Relaxed crystal structures

Ga3O3(AsO4) (R3m), relaxed in r2SCAN:
{"group": "R3m", "cell": {"a": 8.02, "c": 6.842}, "sites": [["Ga", "9b", 0.1281, 0.8719, 0], ["As", "3a", 0, 0, 0.5887], ["O", "3a", 0, 0, 0.8407], ["O", "9b", 0.2064, 0.7936, 0.7751], ["O", "9b", 0.2168, 0.7832, 0.2048]]}
